Relaxed structures from a DFT study of an O vacancy near the interface of amorphous SiO2 on amorphous InGaZnO4 (model 2)

They can include metastable forms and reference structures, such as a clean host or a free molecule. Learned potentials proposed many of the starting structures, and made any amorphous part.

A reaction's end (Ga20H2In20O149Si35Zn20), relaxed in r2SCAN:
246
Lattice="11 0 0 0 11 0 0 0 26.7144" pbc="T T T"
In 8.289 5.612 0.034
H 10.488 6.885 0.049
Zn 9.081 1.108 0.241
O 7.053 1.355 0.245
O 3.581 9.082 0.152
H 9.931 7.31 0.331
Zn 10.777 3.536 0.594
O 7.239 3.861 0.554
O 6.744 6.909 0.751
O 9.933 10.519 0.961
O 7.032 9.494 1.094
Ga 2.718 10.582 1.126
Zn 2.671 7.614 1.243
Zn 6.251 0.22 1.6
O 3.898 6.257 1.696
O 9.565 2.44 1.751
Zn 2.418 2.582 1.752
O 1.524 9.242 1.756
O 4.355 0.027 1.876
O 1.059 4.058 2.003
O 1.716 0.873 2.149
O 9.054 5.489 2.068
Zn 10.643 0.772 2.413
In 8.814 9.13 2.406
In 7.877 3.369 2.595
In 5.674 6.615 2.587
Zn 10.406 7.068 2.634
O 1.323 6.89 2.898
O 3.573 3.403 2.975
In 2.725 5.287 3.169
O 6.557 1.863 3.251
Ga 4.516 10.218 3.55
O 8.905 10.926 3.491
O 6.659 4.947 3.611
O 7.312 7.526 3.564
Ga 1.574 8.624 3.608
In 0.013 3.677 3.748
O 3.472 8.721 3.716
O 6.327 10.191 3.788
Ga 8.371 5.924 3.853
Zn 4.796 2.382 4.011
O 0.164 1.692 4.189
Zn 1.912 0.873 4.291
O 9.077 4.026 4.356
O 4.352 6.218 4.429
O 3.839 0.628 4.531
Ga 7.339 0.634 4.484
O 9.913 6.658 4.584
O 0.898 10.053 4.596
Zn 10.09 0.175 5.093
O 1.497 4.656 5.069
Zn 6.824 8.638 5.123
Ga 5.664 5.109 5.322
Ga 3.643 7.689 5.454
O 1.711 7.787 5.537
O 4.54 3.594 5.627
O 8.612 1.357 5.667
O 4.961 9.002 5.95
Ga 2.721 3.619 6.12
O 8.232 9.569 6.093
O 6.158 0.956 6.231
In 0.201 6.325 6.18
O 6.539 6.683 6.174
O 2.3 1.808 6.27
In 9.005 3.254 6.426
O 7.016 4.201 6.386
Ga 1.04 9.484 6.448
In 4.282 0.059 6.534
O 10.936 10.979 6.897
O 3.879 6.693 7.046
O 9.495 5.28 7.181
Zn 7.845 0.394 7.305
Zn 6.108 2.686 7.261
Ga 7.672 5.772 7.334
O 2.633 9.897 7.267
Ga 0.849 1.477 7.419
O 10.852 3.015 7.432
Zn 5.489 7.735 7.499
O 10.821 8.326 7.452
Ga 8.993 8.83 7.559
O 2.757 4.11 7.886
O 8.002 2.27 8.141
O 1.012 6.088 8.214
Ga 2.913 5.939 8.379
O 8.152 7.395 8.351
O 4.38 0.618 8.588
Zn 10.953 4.487 8.701
O 8.338 10.117 8.783
Zn 3.298 2.502 8.856
O 5.359 3.06 8.997
O 5.365 8.746 9.049
O 1.628 1.421 9.09
O 7.142 5.231 9.081
Ga 0.613 7.824 9.233
In 3.48 9.714 9.175
O 2.524 7.746 9.562
Ga 8.56 2.698 9.818
O 4.116 5.744 9.817
Ga 8.67 6.171 9.809
Ga 5.604 4.635 9.927
O 0.465 9.58 10.038
Zn 9.793 10.571 10.018
O 9.922 1.505 10.178
O 9.446 4.382 10.171
O 10.28 7.072 10.24
In 6.995 8.946 10.284
In 5.237 1.339 10.424
Ga 0.657 1.987 10.521
O 3.647 2.638 10.838
O 1.005 3.811 10.828
O 7.312 2.153 11.101
Ga 3.656 7.085 11.13
O 3.458 10.595 11.061
O 7.838 7.124 11.173
O 6.063 10.622 11.307
O 8.695 9.736 11.52
Ga 2.704 3.916 11.654
In 1.535 10.115 11.743
O 5.863 4.734 11.759
Zn 10.542 4.673 11.916
O 5.264 7.862 11.862
O 0.885 1.103 12.104
O 2.943 5.686 12.238
In 9.627 7.946 12.24
O 2.674 8.269 12.286
In 7.608 0.397 12.433
Zn 6.905 3.391 12.67
In 6.656 6.414 12.763
In 4.372 9.646 12.754
O 10.746 6.301 12.852
Zn 1.435 7.04 13.169
O 0.275 9.065 13.302
O 2.58 3.411 13.427
O 6.178 1.833 13.485
O 8.066 4.737 13.525
O 10.329 3.464 13.609
O 8.973 0.731 13.841
O 8.136 7.58 13.824
O 2.422 10.492 13.801
In 0.939 2.1 13.896
O 5.594 10.471 14.186
In 3.45 5.075 14.256
O 5.264 6.215 14.41
Si 1.118 9.852 14.483
Si 9.163 4.104 14.572
Si 5.607 0.987 14.753
O 0.154 0.071 15
O 2.151 6.496 15.075
Si 9.511 10.988 15.135
O 4.15 1.537 15.216
O 8.947 9.501 15.324
O 8.29 3.039 15.435
Si 8.148 8.111 15.35
O 4.009 8.236 15.602
O 1.636 2.47 15.742
O 9.851 5.027 15.74
Si 5.284 7.238 15.703
O 6.585 8.151 15.801
O 1.417 8.909 15.755
O 6.59 1.152 16.048
Si 2.506 7.761 16.043
Si 3.165 2.41 16.132
O 3.873 3.986 16.155
O 9.181 0.79 16.49
Si 7.979 1.862 16.491
O 8.856 7.244 16.498
O 5.079 6.229 16.955
Si 9.405 5.849 17.069
Si 4.661 4.742 17.42
O 2.546 7.497 17.622
O 3.196 1.93 17.662
O 5.943 3.897 17.823
O 8.258 5.074 17.906
O 7.982 2.422 18.006
O 10.567 6.196 18.144
O 0.776 0.771 18.412
Si 7.414 3.84 18.505
O 3.676 4.808 18.671
Si 2.051 1.757 18.783
O 1.438 3.181 19.238
Si 2.597 7.905 19.187
O 9.895 9.766 19.275
O 3.008 9.445 19.435
Si 10.886 0.043 19.571
Si 10.873 6.544 19.706
O 1.158 7.513 19.787
O 2.923 1.069 19.969
O 3.685 7.039 19.992
O 7.37 3.882 20.111
Si 3.824 5.449 20.161
O 9.96 1.13 20.363
O 0.132 5.129 20.473
O 9.719 7.419 20.454
Si 2.592 10.588 20.52
Si 1.28 3.988 20.633
Si 9.328 8.984 20.628
O 0.995 10.498 20.634
O 5.264 5.232 20.789
O 2.658 4.754 21.028
O 7.742 9.042 21.009
Si 6.55 4.477 21.377
Si 9.441 0.588 21.81
O 1.013 2.855 21.753
O 7.82 0.539 21.926
O 9.867 9.976 21.854
O 3.237 10.435 21.964
O 7.443 5.533 22.183
O 6.012 3.283 22.315
O 5.703 9.883 22.337
Si 7.292 10.014 22.262
O 10.093 1.516 22.956
Si 4.439 10.619 23.007
Si 0.514 2.274 23.164
O 4.864 1.144 23.297
O 9.707 5.043 23.373
O 8.867 7.432 23.426
Si 8.325 5.9 23.486
Si 5.38 2.626 23.627
O 7.885 9.744 23.759
O 1.459 1.246 24.009
O 4.06 3.416 24.2
O 0.54 3.5 24.198
O 1.048 6.015 24.285
Si 8.919 8.693 24.441
O 3.961 9.945 24.381
Si 10.857 4.919 24.479
O 6.513 2.676 24.799
O 7.555 5.591 24.845
O 3.41 7.376 24.801
O 10.376 9.229 24.807
Si 2.201 6.434 25.352
Si 4.14 8.717 25.406
Si 1.298 1.352 25.635
O 5.733 8.489 25.564
Si 3.552 3.572 25.727
O 2.872 5.025 25.919
O 8.28 8.213 25.886
O 10.246 4.883 26.002
O 10.856 1.832 26.187
O 2.42 2.459 26.235
O 1.72 10.906 26.238
Si 6.396 2.761 26.417
O 1.423 7.29 26.486
In 0.302 9.286 26.618
O 4.808 3.131 26.693
Si 6.869 8.338 26.686

A reaction's end (Ga20H2In20O149Si35Zn20), relaxed in r2SCAN:
246
Lattice="11 0 0 0 11 0 0 0 26.7144" pbc="T T T"
O 4.771 2.917 0.007
O 1.505 6.867 0.036
In 0.048 9.069 0.043
O 3.546 9.058 0.151
Zn 8.966 0.99 0.271
O 6.988 1.258 0.305
Zn 10.638 3.345 0.5
O 7.205 3.816 0.565
O 6.751 6.86 0.719
H 10.202 7.537 0.719
O 7.02 9.427 1.06
Ga 2.583 10.526 1.114
O 9.796 10.453 1.067
Zn 2.787 7.656 1.34
Zn 0.097 6.177 1.446
Zn 6.1 0.088 1.566
O 9.464 2.372 1.722
Zn 2.266 2.616 1.66
O 3.998 6.252 1.727
O 0.875 4.136 1.841
O 1.454 9.151 1.757
O 4.222 10.963 1.89
O 9.141 5.5 1.985
O 1.593 0.877 2.081
Zn 10.544 0.793 2.454
In 8.659 9.259 2.541
In 7.917 3.445 2.65
In 5.774 6.68 2.589
O 1.293 6.735 2.927
O 3.35 3.373 2.99
H 10.18 8.46 3.058
O 6.519 2.052 3.346
In 2.861 5.357 3.273
O 7.434 7.68 3.473
O 8.838 0.067 3.55
O 6.815 5.106 3.617
Ga 1.287 8.52 3.59
Ga 4.439 10.175 3.597
O 3.319 8.714 3.679
O 6.291 10.301 3.668
In 0.152 3.72 3.77
Ga 8.616 6.08 3.765
Zn 4.713 2.436 3.958
Zn 1.881 0.805 4.161
O 0.197 1.737 4.21
O 9.22 4.13 4.337
O 4.447 6.317 4.428
O 3.784 0.662 4.488
Ga 7.261 0.765 4.508
O 0.831 10.072 4.578
O 9.725 6.878 4.926
Zn 10.054 0.252 5.135
O 1.561 4.695 5.093
Zn 6.84 8.693 5.121
Ga 5.76 5.184 5.293
Ga 3.584 7.785 5.404
O 4.561 3.703 5.54
O 1.639 7.808 5.512
O 8.588 1.464 5.684
O 4.938 9.11 5.81
Ga 2.78 3.671 6.146
O 8.213 9.664 6.091
O 6.128 1.02 6.22
In 0.167 6.371 6.247
O 6.559 6.784 6.166
O 2.423 1.851 6.373
In 9.057 3.34 6.432
O 7.055 4.28 6.374
Ga 1.024 9.526 6.428
In 4.199 0.208 6.524
O 10.958 0.049 6.895
O 3.833 6.828 7.013
O 2.637 9.918 7.234
Zn 7.841 0.464 7.31
Zn 6.162 2.759 7.263
O 9.5 5.293 7.325
Ga 7.697 5.865 7.326
Ga 0.892 1.527 7.424
O 10.924 3.081 7.411
Zn 5.46 7.838 7.429
O 10.825 8.4 7.486
Ga 8.994 8.889 7.537
O 2.828 4.195 7.894
O 8.023 2.336 8.143
O 1.022 6.132 8.236
Ga 2.928 6.03 8.368
O 8.16 7.47 8.363
O 4.375 0.662 8.592
Zn 10.978 4.514 8.753
O 8.342 10.178 8.77
Zn 3.304 2.561 8.86
O 5.375 3.103 8.987
O 5.375 8.814 8.999
O 1.642 1.462 9.108
O 7.14 5.297 9.063
Ga 0.61 7.874 9.246
In 3.483 9.758 9.157
O 2.527 7.8 9.564
Ga 8.558 2.734 9.833
O 4.144 5.819 9.795
Ga 8.681 6.196 9.801
Ga 5.612 4.686 9.911
Zn 9.789 10.604 10.019
O 0.46 9.619 10.058
O 9.92 1.538 10.178
O 9.431 4.408 10.214
O 10.29 7.094 10.248
In 7.006 8.964 10.248
In 5.244 1.373 10.416
Ga 0.653 2.012 10.529
O 3.667 2.688 10.837
O 0.997 3.842 10.818
O 7.307 2.168 11.103
Ga 3.66 7.116 11.128
O 3.454 10.624 11.054
O 7.844 7.147 11.168
O 6.061 10.639 11.285
O 8.692 9.753 11.51
Ga 2.695 3.941 11.654
O 5.871 4.762 11.747
O 5.273 7.889 11.844
In 1.54 10.141 11.754
Zn 10.527 4.692 11.934
O 0.883 1.128 12.109
O 2.951 5.709 12.228
In 9.625 7.965 12.239
O 2.683 8.293 12.29
In 7.597 0.403 12.429
Zn 6.892 3.411 12.666
In 4.384 9.672 12.728
In 6.656 6.439 12.755
O 10.745 6.322 12.863
Zn 1.432 7.07 13.168
O 0.284 9.074 13.311
O 2.56 3.44 13.426
O 6.175 1.849 13.484
O 8.052 4.742 13.544
O 10.314 3.464 13.607
O 8.136 7.586 13.829
O 2.422 10.514 13.806
O 8.954 0.698 13.851
In 0.932 2.113 13.903
O 5.592 10.484 14.174
In 3.447 5.098 14.251
O 5.26 6.237 14.41
Si 1.125 9.866 14.492
Si 9.151 4.096 14.577
Si 5.601 0.998 14.747
O 0.152 0.08 15.004
O 2.15 6.517 15.071
Si 9.511 10.967 15.143
O 4.145 1.555 15.208
O 8.29 3.021 15.437
Si 8.152 8.097 15.362
O 8.983 9.469 15.352
O 4.011 8.25 15.625
O 1.629 2.483 15.746
Si 5.283 7.25 15.711
O 9.85 5.006 15.75
O 6.586 8.162 15.807
O 1.426 8.929 15.769
O 6.579 1.144 16.046
Si 3.16 2.423 16.129
Si 2.506 7.771 16.052
O 3.862 4 16.155
O 9.171 0.766 16.496
Si 7.972 1.841 16.489
O 8.826 7.205 16.511
O 5.072 6.236 16.961
Si 9.411 5.824 17.081
Si 4.67 4.741 17.415
O 2.539 7.478 17.628
O 3.193 1.934 17.656
O 5.969 3.898 17.767
O 7.977 2.391 18.006
O 8.296 5.04 17.954
O 10.591 6.187 18.132
O 0.78 0.749 18.403
Si 7.413 3.809 18.5
O 3.717 4.764 18.694
Si 2.054 1.736 18.777
Si 2.611 7.867 19.197
O 1.43 3.145 19.262
O 9.915 9.732 19.256
O 3.011 9.409 19.449
Si 10.888 0.021 19.561
Si 10.884 6.51 19.701
O 1.183 7.458 19.812
O 2.935 1.04 19.949
O 3.712 7 19.988
O 7.311 3.811 20.102
Si 3.826 5.409 20.184
O 9.94 1.097 20.341
O 9.733 7.389 20.442
O 0.107 5.089 20.469
Si 2.595 10.568 20.514
Si 9.336 8.95 20.603
O 0.997 10.491 20.634
Si 1.259 3.958 20.65
O 5.235 5.169 20.876
O 2.633 4.737 21.032
O 7.747 8.986 20.965
Si 6.539 4.397 21.398
Si 9.397 0.554 21.781
O 0.985 2.849 21.795
O 9.853 9.951 21.834
O 7.775 0.473 21.879
O 3.25 10.438 21.954
O 7.484 5.443 22.155
Si 7.274 9.938 22.223
O 6.039 3.192 22.349
O 5.689 9.726 22.301
O 10.017 1.505 22.927
Si 4.459 10.496 22.998
Si 0.451 2.227 23.178
O 5.01 0.971 23.343
O 9.753 5.039 23.388
O 8.855 7.399 23.372
Si 8.345 5.858 23.455
Si 5.438 2.485 23.651
O 7.872 9.7 23.725
O 1.365 1.147 23.992
O 4.055 3.179 24.198
O 0.475 3.418 24.263
O 3.905 9.796 24.331
O 1.108 5.917 24.375
Si 8.915 8.651 24.399
Si 10.87 4.88 24.517
O 6.539 2.611 24.847
O 7.556 5.536 24.801
O 10.353 9.198 24.817
O 3.392 7.241 24.935
Si 4.102 8.632 25.424
Si 2.261 6.216 25.486
Si 1.187 1.166 25.618
O 5.704 8.446 25.561
Si 3.539 3.323 25.717
O 8.264 8.133 25.829
O 2.945 4.794 25.931
O 10.248 4.893 26.049
O 10.743 1.68 26.15
O 2.353 2.263 26.219
O 1.554 10.724 26.237
Si 6.381 2.674 26.465
Si 6.87 8.28 26.642
In 8.262 5.577 26.705

A reaction's end (Ga20H2In20O149Si35Zn20), relaxed in r2SCAN:
246
Lattice="11 0 0 0 11 0 0 0 26.7144" pbc="T T T"
O 6.851 1.283 0.083
O 3.532 9.033 0.141
Zn 8.937 0.95 0.236
Zn 10.606 3.352 0.578
O 7.154 3.782 0.55
O 6.752 6.808 0.702
Zn 5.661 0.017 0.76
O 6.665 9.389 0.848
O 9.611 10.268 0.994
Zn 2.673 7.541 1.232
Ga 2.49 10.532 1.162
H 9.742 7.556 1.489
O 9.376 2.267 1.663
O 4.003 6.24 1.68
O 4.152 0.047 1.817
Zn 2.206 2.598 1.753
H 10.226 8.029 1.815
O 1.361 9.164 1.765
O 9.094 5.476 1.924
O 0.78 4.048 2.024
O 1.509 0.863 2.119
Zn 10.966 5.908 2.376
In 8.121 9.522 2.431
Zn 10.499 0.797 2.535
In 7.89 3.39 2.644
In 5.757 6.726 2.581
O 3.435 3.342 2.94
O 1.559 6.819 2.85
In 2.979 5.306 3.304
O 6.543 2.053 3.449
O 7.55 7.71 3.405
O 8.902 0.039 3.547
Ga 4.565 10.252 3.489
O 6.81 5.133 3.601
Ga 1.576 8.547 3.645
O 3.493 8.77 3.672
O 6.398 10.229 3.729
Ga 8.565 6.018 3.751
Zn 4.734 2.423 3.989
In 0.177 3.6 4.054
Zn 1.902 0.781 4.3
O 0.169 1.605 4.317
O 9.148 4.054 4.315
O 10.213 6.614 4.302
O 4.518 6.335 4.429
O 3.848 0.63 4.482
Ga 7.296 0.785 4.573
O 0.866 9.994 4.6
O 1.67 4.714 5.136
Zn 10.016 0.035 5.229
Zn 6.923 8.672 5.183
Ga 5.798 5.179 5.312
O 1.8 7.784 5.509
Ga 3.725 7.775 5.468
O 4.602 3.692 5.557
O 8.65 1.387 5.747
O 5.054 9.071 5.918
O 8.458 9.545 5.996
O 6.677 6.792 6.125
Ga 2.842 3.645 6.197
In 0.261 6.348 6.158
O 6.193 0.982 6.266
O 2.417 1.821 6.317
In 9.061 3.319 6.441
O 7.06 4.273 6.411
In 4.281 0.137 6.534
Ga 1.099 9.49 6.465
O 3.978 6.726 7.033
O 0.021 10.986 6.954
O 9.55 5.36 7.102
O 2.72 9.859 7.241
Zn 6.163 2.753 7.291
Ga 7.751 5.854 7.338
Zn 7.891 0.503 7.401
Ga 0.909 1.512 7.423
O 10.944 3.078 7.412
O 10.896 8.324 7.444
Zn 5.565 7.787 7.496
Ga 9.078 8.871 7.565
O 2.854 4.143 7.95
O 8.052 2.369 8.167
O 1.092 6.112 8.226
Ga 2.998 5.996 8.386
O 8.216 7.458 8.379
O 4.421 0.649 8.601
O 8.392 10.17 8.749
Zn 0.126 4.481 8.768
Zn 3.356 2.509 8.896
O 5.422 3.084 9.032
O 5.434 8.796 9.041
O 1.675 1.442 9.1
O 7.21 5.283 9.075
Ga 0.681 7.832 9.242
In 3.539 9.741 9.18
O 2.597 7.77 9.569
O 4.208 5.797 9.818
Ga 8.741 6.197 9.826
Ga 8.615 2.748 9.854
Ga 5.678 4.673 9.932
O 0.532 9.6 10.024
Zn 9.857 10.585 10.006
O 9.962 1.524 10.166
O 9.51 4.415 10.184
O 10.347 7.098 10.26
In 7.044 8.949 10.302
In 5.285 1.351 10.453
Ga 0.696 1.992 10.528
O 1.043 3.828 10.809
O 3.688 2.64 10.872
O 7.372 2.175 11.129
Ga 3.714 7.104 11.139
O 3.506 10.617 11.073
O 7.897 7.13 11.196
O 6.116 10.63 11.329
O 8.755 9.751 11.502
Ga 2.74 3.93 11.656
In 1.582 10.126 11.748
O 5.911 4.75 11.77
Zn 10.581 4.687 11.935
O 5.322 7.879 11.867
O 0.903 1.108 12.11
O 2.988 5.699 12.232
In 9.673 7.959 12.257
O 2.725 8.283 12.3
In 7.677 0.415 12.423
Zn 6.912 3.394 12.697
In 6.699 6.425 12.78
In 4.424 9.662 12.751
O 10.786 6.308 12.879
Zn 1.476 7.055 13.166
O 0.312 9.076 13.308
O 2.578 3.435 13.429
O 6.2 1.818 13.496
O 10.338 3.46 13.614
O 8.073 4.74 13.562
O 8.172 7.595 13.844
O 2.447 10.515 13.811
O 8.994 0.707 13.88
In 0.957 2.103 13.899
O 5.599 10.455 14.224
In 3.477 5.087 14.253
O 5.285 6.234 14.422
Si 1.151 9.864 14.492
Si 9.174 4.089 14.586
Si 5.623 0.975 14.764
O 0.182 0.071 15.027
O 2.18 6.503 15.083
O 4.169 1.538 15.233
Si 9.543 10.971 15.171
O 8.304 3.013 15.441
Si 8.175 8.104 15.376
O 8.998 9.48 15.381
O 1.645 2.467 15.747
Si 5.308 7.242 15.724
O 4.033 8.239 15.655
O 9.859 4.993 15.77
O 6.611 8.152 15.825
O 1.446 8.919 15.764
O 6.603 1.132 16.062
Si 3.173 2.407 16.137
Si 2.523 7.763 16.058
O 3.883 3.981 16.151
O 9.2 0.776 16.522
Si 7.99 1.84 16.497
O 8.858 7.213 16.522
O 5.107 6.217 16.969
Si 9.392 5.813 17.088
Si 4.649 4.74 17.42
O 2.524 7.492 17.64
O 3.18 1.931 17.674
O 5.906 3.874 17.864
O 8.232 5.049 17.925
O 7.971 2.401 18.011
O 10.554 6.145 18.169
O 0.746 0.753 18.404
Si 7.39 3.808 18.513
O 3.613 4.826 18.632
Si 2.02 1.746 18.775
O 1.388 3.162 19.24
Si 2.551 7.901 19.2
O 9.86 9.739 19.256
O 2.962 9.439 19.462
Si 10.84 0.027 19.55
Si 10.842 6.522 19.72
O 1.107 7.517 19.797
O 2.877 1.061 19.977
O 3.622 7.028 20.022
O 7.344 3.812 20.124
Si 3.776 5.435 20.13
O 9.891 1.1 20.336
O 9.667 7.391 20.447
O 0.116 5.12 20.512
Si 2.533 10.585 20.532
Si 1.252 3.964 20.638
Si 9.275 8.957 20.599
O 0.935 10.501 20.64
O 5.243 5.223 20.692
O 2.647 4.707 21.02
O 7.681 9.018 20.964
Si 6.473 4.433 21.337
Si 9.375 0.557 21.782
O 0.979 2.83 21.761
O 9.798 9.945 21.838
O 7.757 0.505 21.919
O 3.158 10.436 21.99
O 7.355 5.492 22.148
Si 7.223 9.978 22.222
O 5.844 3.272 22.265
O 5.631 9.874 22.301
O 10.026 1.486 22.925
Si 4.38 10.595 23.01
Si 0.454 2.224 23.148
O 4.806 1.112 23.348
O 9.573 4.914 23.381
Si 8.236 5.844 23.446
O 8.843 7.354 23.375
Si 5.248 2.635 23.603
O 7.798 9.655 23.72
O 1.377 1.172 23.991
O 0.463 3.432 24.21
O 3.895 3.376 24.177
O 0.865 5.978 24.297
Si 8.864 8.621 24.379
O 3.934 9.891 24.388
Si 10.732 4.829 24.479
O 6.392 2.778 24.753
O 7.432 5.593 24.796
O 3.139 7.351 24.802
O 10.303 9.179 24.778
Si 1.985 6.372 25.398
O 5.575 8.194 25.416
Si 4.003 8.615 25.369
Si 1.175 1.248 25.612
Si 3.392 3.518 25.709
O 8.22 8.129 25.827
O 2.699 4.967 25.927
O 10.156 4.798 26.014
O 10.708 1.676 26.142
O 2.278 2.38 26.22
O 1.577 10.796 26.225
Si 6.266 2.766 26.373
Si 6.743 8.143 26.508
O 1.219 7.175 26.591
In 0.136 9.182 26.632
O 4.672 3.101 26.658
In 8.224 5.486 26.666

A reaction's end (Ga20H2In20O149Si35Zn20), relaxed in r2SCAN:
246
Lattice="11 0 0 0 11 0 0 0 26.7144" pbc="T T T"
In 8.345 5.63 0.016
O 3.588 9.066 0.131
O 7.024 1.363 0.206
Zn 9.062 1.082 0.28
Zn 10.766 3.49 0.594
O 7.257 3.877 0.567
H 10.152 7.509 0.565
O 6.768 6.868 0.744
O 6.888 9.444 0.99
O 9.773 10.45 1.046
Zn 5.942 0.112 1.091
Ga 2.589 10.514 1.11
Zn 2.708 7.603 1.236
O 3.942 6.254 1.703
O 4.25 0.016 1.84
O 9.539 2.435 1.763
Zn 2.375 2.542 1.756
O 1.474 9.161 1.777
O 1.043 4.046 1.989
Zn 10.61 6.847 2.027
O 1.64 0.836 2.138
O 9.098 5.529 2.068
Zn 10.586 0.755 2.459
In 8.45 9.337 2.509
In 7.915 3.433 2.65
In 5.713 6.644 2.594
H 9.912 8.309 2.828
O 1.312 6.828 2.925
O 3.533 3.378 2.969
In 2.766 5.287 3.175
O 6.573 2.042 3.399
O 7.363 7.652 3.5
Ga 4.558 10.227 3.524
O 8.897 0.053 3.556
O 6.771 5.074 3.639
Ga 1.544 8.572 3.631
O 3.477 8.741 3.697
In 0.086 3.665 3.789
O 6.382 10.227 3.761
Ga 8.502 6.051 3.855
Zn 4.786 2.426 4.027
O 0.199 1.686 4.236
Zn 1.921 0.821 4.261
O 9.167 4.093 4.375
O 4.404 6.251 4.418
O 3.854 0.634 4.495
Ga 7.311 0.744 4.518
O 0.891 10.036 4.598
O 9.855 6.818 4.766
O 1.549 4.666 5.079
Zn 10.08 0.201 5.158
Zn 6.845 8.677 5.172
Ga 5.722 5.155 5.324
Ga 3.672 7.722 5.441
O 1.743 7.79 5.534
O 4.57 3.653 5.624
O 8.621 1.411 5.72
O 4.978 9.045 5.934
Ga 2.762 3.64 6.14
O 8.271 9.619 6.097
O 6.16 0.986 6.244
In 0.206 6.349 6.209
O 6.585 6.746 6.165
O 2.384 1.813 6.306
O 7.048 4.252 6.395
Ga 1.063 9.496 6.449
In 4.262 0.122 6.529
In 9.045 3.303 6.45
O 10.978 0.002 6.916
O 3.912 6.718 7.035
Zn 7.859 0.437 7.335
Zn 6.143 2.731 7.27
O 9.518 5.286 7.272
Ga 7.707 5.823 7.339
O 2.659 9.909 7.265
Ga 0.896 1.499 7.425
O 10.913 3.045 7.426
Zn 5.503 7.772 7.498
O 10.856 8.357 7.474
Ga 9.028 8.863 7.558
O 2.793 4.137 7.901
O 8.021 2.316 8.164
O 1.044 6.111 8.221
Ga 2.944 5.971 8.375
O 8.181 7.439 8.362
O 4.402 0.641 8.595
Zn 10.991 4.502 8.73
O 8.365 10.148 8.787
Zn 3.324 2.527 8.87
O 5.383 3.085 9.006
O 1.658 1.438 9.104
O 7.153 5.281 9.082
O 5.391 8.772 9.052
Ga 0.639 7.848 9.246
In 3.507 9.741 9.177
O 2.552 7.776 9.564
Ga 8.578 2.722 9.843
O 4.139 5.772 9.819
Ga 8.698 6.189 9.812
Ga 5.627 4.664 9.929
Zn 9.815 10.593 10.031
O 0.483 9.599 10.057
O 9.943 1.527 10.182
O 9.457 4.401 10.201
O 10.31 7.084 10.249
In 7.027 8.961 10.28
In 5.26 1.358 10.432
Ga 0.678 2.004 10.527
O 1.022 3.831 10.826
O 3.671 2.658 10.851
O 7.329 2.164 11.118
Ga 3.676 7.103 11.135
O 3.478 10.615 11.067
O 7.865 7.141 11.18
O 6.083 10.633 11.308
O 8.717 9.752 11.527
Ga 2.72 3.935 11.659
O 5.883 4.753 11.763
In 1.558 10.133 11.756
Zn 10.556 4.69 11.929
O 5.286 7.875 11.865
O 0.901 1.12 12.11
O 2.963 5.704 12.242
In 9.648 7.96 12.248
O 2.696 8.286 12.293
In 7.62 0.405 12.446
Zn 6.91 3.405 12.681
In 6.676 6.431 12.768
In 4.397 9.66 12.75
O 10.767 6.316 12.866
Zn 1.453 7.062 13.18
O 0.298 9.074 13.316
O 2.587 3.432 13.432
O 6.184 1.845 13.495
O 8.073 4.748 13.537
O 10.336 3.471 13.612
O 8.156 7.59 13.835
O 2.44 10.508 13.81
O 8.986 0.73 13.852
In 0.95 2.114 13.9
O 5.611 10.479 14.191
In 3.465 5.093 14.261
O 5.279 6.231 14.418
Si 1.139 9.866 14.496
Si 9.17 4.106 14.577
Si 5.615 0.995 14.761
O 0.17 0.082 15.01
O 2.171 6.515 15.086
Si 9.528 10.991 15.147
O 4.157 1.541 15.228
O 8.972 9.501 15.343
O 8.296 3.037 15.433
Si 8.17 8.114 15.364
O 4.032 8.248 15.627
O 1.643 2.484 15.745
Si 5.303 7.245 15.717
O 9.859 5.019 15.752
O 6.607 8.153 15.818
O 1.442 8.929 15.771
O 6.598 1.154 16.056
Si 3.171 2.42 16.136
Si 2.526 7.776 16.061
O 3.885 3.993 16.156
O 9.192 0.794 16.499
Si 7.987 1.863 16.494
O 8.878 7.242 16.509
O 5.095 6.229 16.965
Si 9.412 5.841 17.079
Si 4.663 4.746 17.428
O 2.559 7.509 17.64
O 3.191 1.947 17.669
O 5.938 3.895 17.845
O 8.253 5.076 17.912
O 7.988 2.426 18.006
O 10.578 6.168 18.155
O 0.773 0.766 18.405
Si 7.415 3.838 18.511
O 3.661 4.814 18.667
Si 2.043 1.758 18.782
Si 2.598 7.901 19.209
O 1.417 3.169 19.259
O 9.899 9.753 19.257
O 3.011 9.438 19.475
Si 10.878 0.038 19.56
Si 10.876 6.529 19.715
O 1.154 7.507 19.796
O 2.917 1.068 19.963
O 3.675 7.025 20.018
O 7.38 3.863 20.119
Si 3.817 5.433 20.165
O 9.939 1.117 20.346
O 9.711 7.405 20.442
O 0.135 5.123 20.5
Si 2.579 10.597 20.532
Si 9.317 8.97 20.602
O 0.981 10.504 20.635
Si 1.273 3.972 20.658
O 5.266 5.21 20.771
O 2.663 4.725 21.038
O 7.725 9.024 20.956
Si 6.54 4.449 21.375
Si 9.408 0.572 21.789
O 1 2.847 21.787
O 9.839 9.962 21.837
O 7.786 0.515 21.889
O 3.209 10.49 21.988
O 7.426 5.5 22.193
Si 7.255 9.987 22.208
O 5.978 3.25 22.297
O 5.663 9.841 22.265
O 10.047 1.503 22.939
Si 4.442 10.588 23.001
Si 0.475 2.241 23.181
O 4.955 1.074 23.358
O 9.693 5.018 23.391
O 8.867 7.417 23.387
Si 8.318 5.888 23.482
Si 5.392 2.593 23.63
O 7.822 9.707 23.712
O 1.395 1.187 24.021
O 4.03 3.315 24.194
O 0.489 3.45 24.239
O 1.047 5.96 24.285
Si 8.892 8.688 24.391
O 3.951 9.887 24.358
Si 10.842 4.891 24.497
O 6.526 2.743 24.794
O 7.552 5.604 24.849
O 3.372 7.305 24.789
O 10.316 9.275 24.795
Si 2.193 6.342 25.373
Si 4.094 8.649 25.375
O 5.685 8.369 25.497
Si 1.234 1.244 25.648
Si 3.522 3.465 25.72
O 8.248 8.18 25.831
O 2.858 4.92 25.912
O 10.253 4.888 26.032
O 10.813 1.782 26.213
O 2.408 2.331 26.236
O 1.575 10.78 26.249
Si 6.402 2.806 26.412
O 1.455 7.155 26.542
Si 6.829 8.245 26.601
O 4.798 3.082 26.691
In 0.084 9.082 26.696
